Relaxed structures from a DFT study of these cases:
- a Si dangling bond (backed by two O and one Si) with added H near the interface of SiO2 on Si(111)
- a Si dangling bond (backed by two O and one Si) near the interface of SiO2 on Si(111)

They can include metastable forms and reference structures, such as a clean host or a free molecule. Learned potentials proposed many of the starting structures, and made any amorphous part.

A periodic cell (H6O85Si182), relaxed in r2SCAN:
273
Lattice="11.5491 0 0 0 13.3358 0 -0.2515 0.7446 30.4363" pbc="T T T"
Si 7.61 0.199 0.637
Si 9.535 3.624 0.551
Si 11.435 0.282 0.68
Si 1.953 3.45 0.726
Si 0.028 6.896 0.719
Si 3.748 6.931 0.725
Si 1.85 10.274 0.705
Si 5.604 10.332 0.679
Si 9.585 10.26 0.659
Si 3.777 0.388 0.766
Si 5.669 3.597 0.804
Si 7.612 6.85 0.835
Si 7.587 9.165 1.335
Si 7.641 2.461 1.383
Si 11.454 2.507 1.425
Si 1.845 12.519 1.42
Si 1.892 5.715 1.477
Si 9.606 5.806 1.473
Si 11.489 9.134 1.473
Si 3.749 9.151 1.508
Si 5.67 12.522 1.493
Si 9.539 12.47 1.467
Si 5.654 5.815 1.568
Si 3.815 2.498 1.74
Si 7.614 9.157 3.74
Si 7.642 2.47 3.775
Si 11.469 2.492 3.806
Si 1.87 5.772 3.841
Si 9.583 5.802 3.829
Si 11.475 9.14 3.826
Si 1.845 12.496 3.798
Si 5.688 12.497 3.849
Si 9.545 12.478 3.822
Si 5.681 5.819 3.901
Si 3.771 9.15 3.854
Si 3.789 2.486 4.03
Si 1.821 1.361 4.649
Si 9.551 1.368 4.603
Si 7.638 4.695 4.591
Si 11.485 4.693 4.64
Si 1.847 8.014 4.604
Si 9.531 8.04 4.585
Si 5.709 8.057 4.622
Si 3.757 11.382 4.624
Si 7.617 11.361 4.594
Si 11.475 11.37 4.6
Si 5.739 1.365 4.667
Si 3.775 4.717 4.72
Si 1.832 1.357 7.009
Si 5.727 1.361 7.012
Si 9.551 1.367 6.968
Si 3.78 4.711 7.048
Si 7.639 4.705 6.954
Si 11.484 4.7 6.99
Si 1.853 8.025 6.96
Si 9.544 8.039 6.96
Si 5.712 8.051 6.98
Si 3.768 11.376 6.987
Si 7.628 11.36 6.959
Si 11.472 11.37 6.961
Si 1.837 10.247 7.748
Si 7.64 0.238 7.771
Si 11.454 0.244 7.785
Si 3.777 0.261 7.784
Si 1.846 3.585 7.786
Si 5.724 3.593 7.764
Si 9.55 3.591 7.752
Si 3.781 6.941 7.775
Si 7.624 6.926 7.767
Si 11.474 6.93 7.754
Si 5.701 10.27 7.769
Si 9.551 10.258 7.762
Si 1.853 3.589 10.134
Si 5.734 3.594 10.11
Si 9.554 3.598 10.102
Si -0.06 6.932 10.116
Si 3.784 6.931 10.123
Si 7.626 6.931 10.137
Si 1.833 10.241 10.105
Si 5.707 10.268 10.129
Si 9.556 10.263 10.131
Si 7.633 13.575 10.125
Si 11.453 13.579 10.146
Si 3.78 0.262 10.153
Si -0.088 2.48 10.894
Si 3.801 2.511 10.894
Si 7.648 2.462 10.892
Si 1.863 5.812 10.913
Si 5.694 5.805 10.916
Si 9.565 5.824 10.889
Si -0.087 9.138 10.945
Si 3.769 9.155 10.884
Si 7.634 9.161 10.922
Si 1.839 12.457 10.888
Si 5.708 12.48 10.942
Si 9.528 12.473 10.966
Si -0.08 2.484 13.239
Si 3.819 2.538 13.242
Si 7.666 2.459 13.242
Si 9.584 5.828 13.238
Si 3.766 9.153 13.226
Si 1.833 12.441 13.236
Si 1.879 5.809 13.275
Si 5.691 5.794 13.278
Si -0.098 9.13 13.325
Si 7.641 9.166 13.288
Si 5.707 12.481 13.312
Si 9.504 12.482 13.342
Si 1.887 1.368 13.852
Si 7.665 4.693 13.945
Si 5.718 1.399 14.029
Si -0.054 4.702 14.037
Si 1.868 8.028 14.048
Si 5.697 8.042 13.962
Si 3.765 11.355 14.044
Si 9.574 1.382 14.126
Si 9.512 8.01 14.137
Si 11.43 11.369 14.074
Si 3.77 4.725 14.191
Si 7.592 11.352 14.206
Si 1.929 1.348 16.135
Si 7.695 4.658 16.261
Si 5.696 8.045 16.281
Si 5.715 1.413 16.372
Si -0.02 4.718 16.389
Si 1.891 8.032 16.4
Si 3.736 11.344 16.396
Si 11.375 11.364 16.433
Si 9.607 1.406 16.521
Si 9.473 7.949 16.535
Si 3.773 4.734 16.642
Si 7.554 11.335 16.636
Si 3.798 13.588 17.046
Si 1.758 10.261 17.098
Si 0.071 13.622 17.08
Si 1.814 3.454 17.164
Si 5.801 3.64 17.168
Si 7.449 6.788 17.174
Si -0.036 6.944 17.174
Si 7.607 13.651 17.189
Si 9.615 3.675 17.253
Si 3.854 7.053 17.323
Si 5.559 10.159 17.293
Si 9.498 10.161 17.328
H 3.752 13.63 18.526
O 1.525 2.997 18.741
O 6.912 6.468 18.728
O 1.591 10.237 18.732
O 0.55 13.786 18.661
O 7.418 0.554 18.813
O 6.141 3.871 18.777
O 9.724 3.894 18.895
O 4.119 7.452 18.931
O 5.244 9.855 18.909
O 9.585 9.927 18.976
Si 0.15 6.797 19.5
Si 1.197 1.635 19.562
Si 6.558 5.17 19.665
H 1.157 5.772 19.87
Si 4.54 8.733 19.874
O 10.222 6.281 20.02
O 7.984 11.668 20.036
Si 9.515 4.819 20.224
O 0.675 8.197 20.228
Si 1.61 9.55 20.176
Si 8.03 13.274 20.161
O 2.539 1.098 20.282
Si 8.904 10.383 20.375
O 9.54 13.79 20.357
O 7.922 4.892 20.485
O 3.145 9.21 20.553
O 0.122 1.922 20.726
O 5.3 5.383 20.673
O 7.981 9.248 21.051
O 5.531 8.49 21.151
O 1.09 10.635 21.237
Si 10.637 0.907 21.447
O 10.029 10.759 21.45
O 7.199 13.744 21.428
O 4.777 1.391 21.539
O 10.162 4.178 21.535
Si 3.18 1.47 21.71
H 1.337 7.29 21.93
O -0.137 12.919 21.946
Si -0.132 11.307 22.04
Si 6.711 9.176 22.056
O 2.733 2.967 22.151
Si 5.183 5.532 22.284
Si 6.036 0.88 22.401
O 6.306 10.654 22.584
O 10.008 1.796 22.653
O 6.633 6.123 22.667
O 1.276 6.672 22.664
O 3.929 6.463 22.753
Si 10.446 3.357 22.885
O 2.665 13.775 22.858
O 5.117 4.125 23.079
O 6.625 2.033 23.348
O 0.438 3.403 23.27
O 5.569 13.006 23.337
Si 2.004 3.387 23.546
O 7.092 8.432 23.463
Si 2.537 6.329 23.61
O -0.01 10.865 23.572
Si 6.039 11.576 23.884
Si 7.019 6.91 24.011
Si 6.004 3.285 24.134
O 9.702 4.032 24.133
O 2.461 4.804 24.108
Si 2.282 0.704 24.42
O 8.417 6.349 24.631
O 2.375 2.292 24.677
O 0.755 13.613 24.674
O 7.227 4.077 24.795
O 4.823 11.038 24.795
O 7.341 11.744 24.846
O 2.297 10.877 24.932
H 9.866 13.076 24.859
O 5.786 6.622 25.048
O 2.392 7.173 24.994
Si 0.713 10.59 24.979
Si 8.646 4.785 25.062
O 0.567 9.037 25.323
O 5.045 2.829 25.351
O 3.312 13.237 25.371
Si 3.547 11.648 25.58
Si 11.109 13.072 25.625
Si 1.47 7.938 26.077
O 0.026 11.571 26.068
Si 7.546 11.974 26.44
O 9.083 4.672 26.615
Si 5.729 6.261 26.633
O 7.527 13.543 26.823
O 10.925 0.661 26.927
Si 5.091 3.24 26.915
O 8.947 11.294 26.887
O 5.798 4.697 27.021
O 0.354 7.119 26.952
O 7.04 7.022 27.152
O 2.475 8.592 27.177
O 3.761 11.418 27.171
O 4.36 6.785 27.278
O 6.369 11.254 27.252
O 3.627 3.306 27.571
O 5.912 2.117 27.725
O 8.479 2.422 27.799
O 10.929 3.171 27.808
O 10.639 9.368 27.794
Si 7.307 1.348 27.948
O 1.554 1.767 27.911
Si 9.412 3.724 27.887
Si -0.047 1.671 28.032
Si 3.758 8.078 28.015
O 4.905 9.212 28.031
Si 5.024 10.82 27.994
O 9.474 7.047 28.084
Si 10.917 7.778 28.062
Si 9.317 10.269 28.081
O 8.074 9.234 28.246
Si 7.975 7.622 28.286
Si 2.684 2.627 28.679
O 9.206 4.447 29.328
O 7.326 0.719 29.435
O 9.473 11.11 29.45
O 11.07 1.079 29.473
O 0.021 7.6 29.524
O 3.364 7.685 29.522
O 5.074 11.353 29.509
O 3.511 1.57 29.602
O 1.986 3.808 29.567
H 1.616 10.972 29.649
O 7.279 7.212 29.669
H 5.253 4.36 29.759

A periodic cell (H6O85Si182), relaxed in HSE06:
273
Lattice="11.5491 0 0 0 13.3358 0 -0.2515 0.7446 30.4363" pbc="T T T"
Si 9.542 3.619 0.558
Si 7.608 0.207 0.657
Si 11.442 0.282 0.698
Si 1.958 3.454 0.75
Si 0.027 6.899 0.729
Si 3.752 6.932 0.732
Si 1.849 10.279 0.732
Si 5.601 10.333 0.69
Si 9.585 10.259 0.676
Si 3.778 0.393 0.793
Si 5.675 3.599 0.834
Si 7.617 6.854 0.853
Si 7.647 2.465 1.406
Si 11.458 2.507 1.443
Si 7.586 9.169 1.354
Si 1.849 12.521 1.447
Si 1.894 5.721 1.485
Si 9.61 5.802 1.484
Si 11.489 9.136 1.491
Si 3.749 9.151 1.521
Si 5.671 12.522 1.507
Si 9.54 12.473 1.475
Si 5.658 5.819 1.582
Si 3.819 2.502 1.763
Si 7.646 2.473 3.792
Si 11.47 2.494 3.82
Si 1.871 5.776 3.848
Si 9.585 5.801 3.838
Si 11.475 9.141 3.841
Si 7.614 9.16 3.754
Si 1.846 12.499 3.817
Si 9.546 12.481 3.83
Si 5.682 5.823 3.912
Si 3.773 9.151 3.866
Si 5.689 12.498 3.86
Si 3.79 2.488 4.05
Si 9.554 1.368 4.614
Si 7.639 4.699 4.6
Si 11.488 4.695 4.648
Si 1.848 8.015 4.612
Si 9.532 8.04 4.593
Si 5.71 8.059 4.633
Si 3.759 11.382 4.634
Si 7.619 11.364 4.603
Si 11.474 11.373 4.609
Si 1.821 1.363 4.663
Si 5.742 1.366 4.676
Si 3.776 4.722 4.728
Si 1.831 1.359 7.017
Si 5.727 1.362 7.018
Si 9.552 1.369 6.975
Si 7.639 4.707 6.959
Si 11.485 4.702 6.995
Si 1.853 8.027 6.966
Si 9.543 8.039 6.964
Si 5.712 8.054 6.988
Si 3.768 11.377 6.994
Si 7.629 11.363 6.965
Si 11.471 11.372 6.967
Si 3.779 4.714 7.053
Si 7.641 0.24 7.774
Si 11.454 0.245 7.79
Si 3.777 0.263 7.787
Si 1.847 3.587 7.789
Si 5.724 3.595 7.764
Si 9.551 3.594 7.753
Si 3.781 6.944 7.778
Si 7.624 6.927 7.771
Si 11.474 6.932 7.757
Si 1.836 10.249 7.75
Si 5.701 10.272 7.773
Si 9.551 10.259 7.764
Si 1.852 3.59 10.133
Si 5.733 3.595 10.107
Si 9.553 3.6 10.101
Si -0.062 6.933 10.116
Si 3.782 6.933 10.123
Si 7.625 6.932 10.136
Si 1.831 10.242 10.104
Si 5.706 10.27 10.129
Si 9.555 10.264 10.129
Si 7.632 13.576 10.124
Si 11.451 13.58 10.146
Si 3.778 0.263 10.152
Si -0.09 2.482 10.888
Si 3.802 2.513 10.889
Si 7.647 2.464 10.887
Si 1.862 5.813 10.908
Si 5.693 5.806 10.911
Si 9.564 5.826 10.886
Si -0.089 9.14 10.943
Si 3.767 9.157 10.878
Si 7.633 9.162 10.917
Si 1.838 12.458 10.885
Si 5.706 12.483 10.938
Si 9.527 12.474 10.961
Si -0.082 2.486 13.229
Si 3.819 2.541 13.234
Si 7.663 2.46 13.233
Si 9.582 5.83 13.233
Si 3.763 9.155 13.216
Si 1.83 12.442 13.229
Si 1.876 5.81 13.266
Si 5.688 5.795 13.269
Si -0.101 9.131 13.319
Si 7.64 9.166 13.278
Si 5.704 12.484 13.303
Si 9.502 12.484 13.332
Si 1.886 1.37 13.836
Si 7.662 4.693 13.935
Si 5.694 8.043 13.946
Si 5.716 1.402 14.022
Si -0.056 4.703 14.027
Si 1.866 8.029 14.036
Si 3.763 11.356 14.032
Si 9.572 1.384 14.112
Si 9.511 8.011 14.132
Si 11.428 11.37 14.065
Si 3.768 4.727 14.18
Si 7.588 11.353 14.187
Si 1.93 1.35 16.117
Si 7.69 4.658 16.248
Si 5.694 8.046 16.262
Si 5.714 1.415 16.364
Si -0.022 4.718 16.377
Si 1.887 8.033 16.384
Si 3.73 11.345 16.381
Si 11.369 11.366 16.421
Si 9.607 1.408 16.501
Si 9.47 7.951 16.529
Si 3.77 4.739 16.623
Si 7.546 11.337 16.606
Si 3.795 13.589 17.028
Si 1.814 3.454 17.148
Si 1.753 10.261 17.081
Si 0.072 13.626 17.059
Si 5.794 3.645 17.157
Si 9.612 3.677 17.234
Si 7.444 6.788 17.158
Si -0.037 6.943 17.164
Si 7.61 13.648 17.169
Si 3.854 7.058 17.304
Si 5.556 10.16 17.271
Si 9.486 10.169 17.312
H 3.741 13.63 18.506
O 0.555 0.457 18.635
O 1.532 2.993 18.723
O 6.904 6.467 18.707
O 1.589 10.225 18.711
O 7.433 0.534 18.792
O 6.122 3.883 18.764
O 9.719 3.898 18.872
O 4.124 7.462 18.908
O 5.252 9.856 18.884
O 9.552 9.956 18.959
Si 1.204 1.632 19.543
Si 0.163 6.788 19.49
Si 6.553 5.175 19.652
H 1.173 5.764 19.849
Si 4.549 8.738 19.852
O 10.241 6.265 20.013
O 7.977 11.681 20.082
Si 9.514 4.814 20.205
O 0.694 8.187 20.212
Si 1.618 9.543 20.155
Si 8.03 13.288 20.157
O 2.546 1.099 20.265
O 9.542 13.793 20.346
Si 8.898 10.39 20.374
O 7.923 4.903 20.457
O 3.155 9.217 20.526
O 0.131 1.905 20.709
O 5.308 5.384 20.677
O 7.982 9.249 21.045
O 5.535 8.498 21.133
O 1.096 10.626 21.215
Si 10.645 0.896 21.431
O 10.043 10.732 21.437
O 7.199 13.809 21.401
O 4.767 1.388 21.545
O 10.137 4.155 21.517
Si 3.171 1.466 21.7
H 1.348 7.31 21.935
O -0.143 12.899 21.926
Si -0.124 11.29 22.023
O 2.722 2.96 22.14
Si 6.717 9.161 22.051
Si 5.188 5.519 22.288
Si 6.032 0.881 22.395
O 10.025 1.781 22.642
O 6.31 10.623 22.61
O 6.637 6.099 22.677
O 1.293 6.676 22.651
O 3.939 6.45 22.767
O 2.65 13.774 22.844
Si 10.437 3.347 22.868
O 5.12 4.112 23.078
O 0.428 3.422 23.245
O 5.588 12.979 23.299
O 6.597 2.013 23.378
O 7.115 8.403 23.443
Si 1.989 3.385 23.529
Si 2.539 6.322 23.609
O 0.012 10.849 23.553
Si 6.042 11.565 23.89
Si 7.034 6.892 24.011
Si 5.993 3.28 24.147
O 9.689 4.005 24.119
O 2.452 4.797 24.094
Si 2.271 0.701 24.405
O 8.426 6.323 24.633
O 2.349 2.288 24.657
O 0.752 13.599 24.67
O 7.225 4.062 24.803
O 4.818 11.05 24.799
O 2.297 10.88 24.947
O 7.332 11.748 24.865
H 9.859 13.105 24.887
O 2.378 7.156 24.996
Si 0.716 10.583 24.969
Si 8.649 4.76 25.062
O 5.808 6.63 25.058
O 0.574 9.032 25.317
O 5.028 2.854 25.368
O 3.307 13.243 25.352
Si 3.544 11.66 25.582
Si 11.114 13.068 25.634
O 0.01 11.556 26.047
Si 1.462 7.928 26.078
Si 7.534 11.972 26.459
O 9.096 4.642 26.612
Si 5.736 6.273 26.64
Si 5.092 3.257 26.93
O 8.935 11.296 26.909
O 7.511 13.536 26.851
O 5.798 4.711 27.031
O 0.341 7.124 26.956
O 10.971 13.974 26.95
O 7.039 7.028 27.173
O 2.463 8.572 27.183
O 3.76 11.446 27.174
O 4.366 6.798 27.276
O 6.359 11.248 27.265
O 3.641 3.32 27.607
O 5.923 2.134 27.725
O 8.491 2.406 27.805
O 10.937 3.153 27.812
O 10.63 9.37 27.8
O 1.573 1.781 27.933
Si 9.423 3.706 27.892
Si 7.305 1.352 27.962
Si -0.024 1.663 28.049
Si 3.751 8.078 28.019
O 4.876 9.227 28.029
Si 5.011 10.83 28.002
O 9.472 7.049 28.094
Si 10.91 7.782 28.071
Si 9.312 10.268 28.095
Si 7.977 7.625 28.302
O 8.073 9.235 28.259
Si 2.695 2.639 28.709
O 9.219 4.422 29.336
O 7.314 0.746 29.456
O 11.099 1.08 29.493
O 0.008 7.611 29.535
O 3.377 7.684 29.529
O 9.473 11.095 29.469
O 5.069 11.347 29.522
O 3.512 1.579 29.633
O 1.994 3.816 29.595
O 7.293 7.223 29.69
H 1.613 10.986 29.677
H 5.263 4.358 29.791

A periodic cell (H7O85Si182, charge -1), relaxed in r2SCAN:
274
Lattice="11.5491 0 0 0 13.3358 0 -0.2515 0.7446 30.4363" pbc="T T T"
Si 7.606 0.201 0.644
Si 9.534 3.624 0.559
Si 11.431 0.284 0.688
Si 1.949 3.452 0.735
Si 0.023 6.898 0.731
Si 3.746 6.931 0.734
Si 1.844 10.277 0.705
Si 5.604 10.336 0.683
Si 9.582 10.259 0.661
Si 3.774 0.389 0.775
Si 5.666 3.598 0.809
Si 7.61 6.851 0.842
Si 7.585 9.167 1.342
Si 7.638 2.462 1.39
Si 11.451 2.508 1.437
Si 1.842 12.521 1.429
Si 1.889 5.717 1.488
Si 9.602 5.806 1.486
Si 11.485 9.136 1.481
Si 3.746 9.157 1.504
Si 5.668 12.524 1.503
Si 9.536 12.468 1.47
Si 5.652 5.815 1.577
Si 3.812 2.499 1.748
Si 7.612 9.154 3.748
Si 7.643 2.471 3.784
Si 11.463 2.494 3.818
Si 9.581 5.802 3.846
Si 11.474 9.138 3.834
Si 3.77 9.155 3.848
Si 1.842 12.498 3.807
Si 9.543 12.473 3.824
Si 1.866 5.774 3.853
Si 5.68 5.819 3.91
Si 5.687 12.499 3.859
Si 3.787 2.487 4.04
Si 9.549 1.358 4.605
Si 7.634 4.694 4.609
Si 1.852 8.019 4.607
Si 9.53 8.044 4.601
Si 5.701 8.06 4.623
Si 3.755 11.383 4.631
Si 7.614 11.358 4.602
Si 11.473 11.368 4.608
Si 1.818 1.363 4.659
Si 5.739 1.367 4.675
Si 3.773 4.719 4.73
Si 11.485 4.693 4.659
Si 1.829 1.359 7.02
Si 5.726 1.363 7.022
Si 9.548 1.369 6.965
Si 7.641 4.704 6.974
Si 11.477 4.704 7.01
Si 1.847 8.023 6.96
Si 5.718 8.042 6.977
Si 9.544 8.037 6.976
Si 3.767 11.377 6.995
Si 7.624 11.357 6.969
Si 11.474 11.369 6.971
Si 3.777 4.713 7.059
Si 1.839 10.243 7.75
Si 7.641 0.234 7.771
Si 11.449 0.243 7.785
Si 3.777 0.263 7.788
Si 1.842 3.589 7.793
Si 5.724 3.595 7.769
Si 9.549 3.588 7.768
Si 3.781 6.947 7.771
Si 7.63 6.924 7.786
Si 11.471 6.931 7.773
Si 5.696 10.261 7.768
Si 9.551 10.258 7.765
H 9.557 5.815 8.856
Si 9.548 3.523 10.11
Si 1.844 3.592 10.143
Si 5.739 3.599 10.118
Si 3.783 6.921 10.122
Si 0 6.972 10.129
Si 7.571 6.967 10.147
Si 1.84 10.249 10.108
Si 5.696 10.268 10.13
Si 9.556 10.256 10.139
Si 7.626 13.559 10.126
Si 11.458 13.569 10.148
Si 3.781 0.276 10.157
Si 9.565 5.824 10.552
Si 7.638 2.435 10.905
Si -0.085 2.457 10.908
Si 3.802 2.524 10.896
Si 1.878 5.815 10.931
Si 5.685 5.813 10.931
Si 3.765 9.145 10.882
Si 7.62 9.175 10.937
Si 1.849 12.46 10.887
Si 5.699 12.475 10.936
Si -0.07 9.158 10.964
Si 9.529 12.467 10.966
Si 9.595 5.84 13.07
Si -0.074 2.493 13.249
Si 3.82 2.54 13.247
Si 3.767 9.149 13.225
Si 1.833 12.444 13.236
Si 7.664 2.469 13.25
Si 1.88 5.806 13.291
Si 5.701 5.787 13.288
Si -0.101 9.13 13.338
Si 7.652 9.165 13.297
Si 5.711 12.484 13.306
Si 9.507 12.485 13.345
Si 1.889 1.369 13.86
Si 7.71 4.717 13.913
Si 5.72 1.401 14.03
Si -0.087 4.726 14.005
Si 5.702 8.041 13.955
Si 3.77 11.355 14.031
Si 9.575 1.388 14.122
Si 1.869 8.031 14.058
Si 9.518 7.968 14.109
Si -0.117 11.369 14.08
Si 3.776 4.725 14.199
Si 7.594 11.352 14.203
Si 1.934 1.345 16.144
Si 7.703 4.664 16.234
Si 5.696 8.041 16.274
Si 5.718 1.411 16.372
Si -0.019 4.713 16.358
Si 1.886 8.036 16.416
Si 3.743 11.342 16.38
Si 11.379 11.364 16.439
Si 9.608 1.411 16.518
Si 9.479 7.945 16.51
Si 3.778 4.728 16.644
Si 7.553 11.334 16.629
Si 3.804 13.582 17.047
Si 1.77 10.275 17.108
Si 0.068 13.623 17.081
Si 1.81 3.458 17.16
Si 5.814 3.643 17.157
Si 9.62 3.685 17.24
Si 7.458 6.79 17.158
Si -0.042 6.927 17.17
Si 7.611 13.648 17.185
Si 3.855 7.047 17.317
Si 5.56 10.154 17.288
Si 9.496 10.155 17.313
H 3.762 13.606 18.528
O 0.535 0.458 18.67
O 1.514 3.006 18.744
O 6.928 6.47 18.719
O 1.658 10.317 18.746
O 7.424 0.545 18.815
O 6.166 3.868 18.77
O 9.737 3.913 18.887
O 4.137 7.437 18.928
O 5.243 9.851 18.908
O 9.566 9.931 18.966
Si 0.164 6.83 19.497
Si 1.192 1.643 19.558
Si 6.576 5.171 19.65
H 1.204 5.848 19.884
Si 4.537 8.723 19.866
O 10.252 6.288 20.053
O 0.599 8.29 20.125
O 7.985 11.669 20.072
Si 9.529 4.831 20.216
Si 1.616 9.563 20.163
Si 8.033 13.277 20.164
O 2.539 1.106 20.276
Si 8.91 10.379 20.371
O 9.542 13.794 20.367
O 7.936 4.907 20.485
O 3.142 9.187 20.546
O 0.132 1.921 20.742
O 5.315 5.375 20.665
O 5.533 8.485 21.148
O 7.992 9.243 21.061
O 1.119 10.647 21.248
O 10.049 10.741 21.439
O 7.201 13.764 21.428
Si 10.644 0.904 21.453
O 4.774 1.402 21.547
O 10.157 4.173 21.535
Si 3.175 1.474 21.703
Si 6.711 9.169 22.049
Si -0.119 11.3 22.031
O -0.139 12.914 21.958
O 2.726 2.97 22.148
Si 5.192 5.519 22.27
Si 6.033 0.88 22.4
O 1.381 6.798 22.591
O 6.306 10.645 22.587
O 10.021 1.791 22.667
O 6.637 6.11 22.672
O 3.937 6.447 22.747
Si 10.442 3.356 22.883
O 2.659 13.781 22.854
H 0.591 7.201 22.957
O 5.121 4.113 23.069
O 0.434 3.435 23.276
O 5.561 12.997 23.323
O 6.619 2.019 23.37
Si 2.001 3.393 23.541
O 7.092 8.424 23.461
Si 2.557 6.343 23.612
O -0.01 10.851 23.568
Si 6.038 11.573 23.879
Si 7.015 6.905 24.01
Si 5.997 3.28 24.138
O 9.695 4.033 24.132
O 2.468 4.812 24.094
Si 2.279 0.707 24.416
O 8.416 6.345 24.631
O 2.362 2.296 24.674
O 0.756 13.607 24.677
O 7.22 4.074 24.801
O 4.823 11.039 24.795
O 7.339 11.751 24.843
O 2.299 10.874 24.939
H 9.866 13.072 24.863
O 5.784 6.62 25.05
O 2.383 7.166 25.006
Si 0.715 10.587 24.973
Si 8.639 4.779 25.066
O 0.573 9.025 25.305
O 5.029 2.841 25.354
O 3.311 13.24 25.364
Si 3.549 11.651 25.581
Si 11.109 13.066 25.629
Si 1.475 7.943 26.095
O 0.025 11.56 26.064
Si 7.545 11.977 26.438
O 9.081 4.67 26.617
Si 5.726 6.264 26.636
O 7.524 13.545 26.824
Si 5.082 3.243 26.921
O 8.946 11.295 26.883
O 10.93 13.987 26.933
O 5.79 4.7 27.026
O 0.354 7.126 26.959
O 7.038 7.021 27.153
O 2.477 8.604 27.184
O 6.368 11.252 27.245
O 3.763 11.425 27.171
O 4.357 6.797 27.273
O 3.62 3.309 27.577
O 5.907 2.116 27.719
O 8.471 2.425 27.796
O 10.924 3.165 27.798
O 10.635 9.37 27.786
O 1.552 1.768 27.912
Si 9.409 3.723 27.892
Si 7.301 1.349 27.952
Si -0.048 1.668 28.037
Si 3.761 8.084 28.026
O 4.905 9.22 28.035
Si 5.026 10.828 27.998
O 9.472 7.048 28.081
Si 10.912 7.782 28.072
Si 9.314 10.271 28.08
O 8.071 9.235 28.235
Si 7.973 7.622 28.29
Si 2.679 2.628 28.69
O 9.21 4.446 29.33
O 7.32 0.721 29.437
O 9.47 11.108 29.447
O 11.067 1.083 29.477
O 0.015 7.606 29.53
O 3.364 7.682 29.525
O 5.082 11.366 29.508
O 3.508 1.57 29.606
O 1.977 3.808 29.572
H 1.604 10.981 29.648
O 7.278 7.216 29.671
H 5.248 4.359 29.763
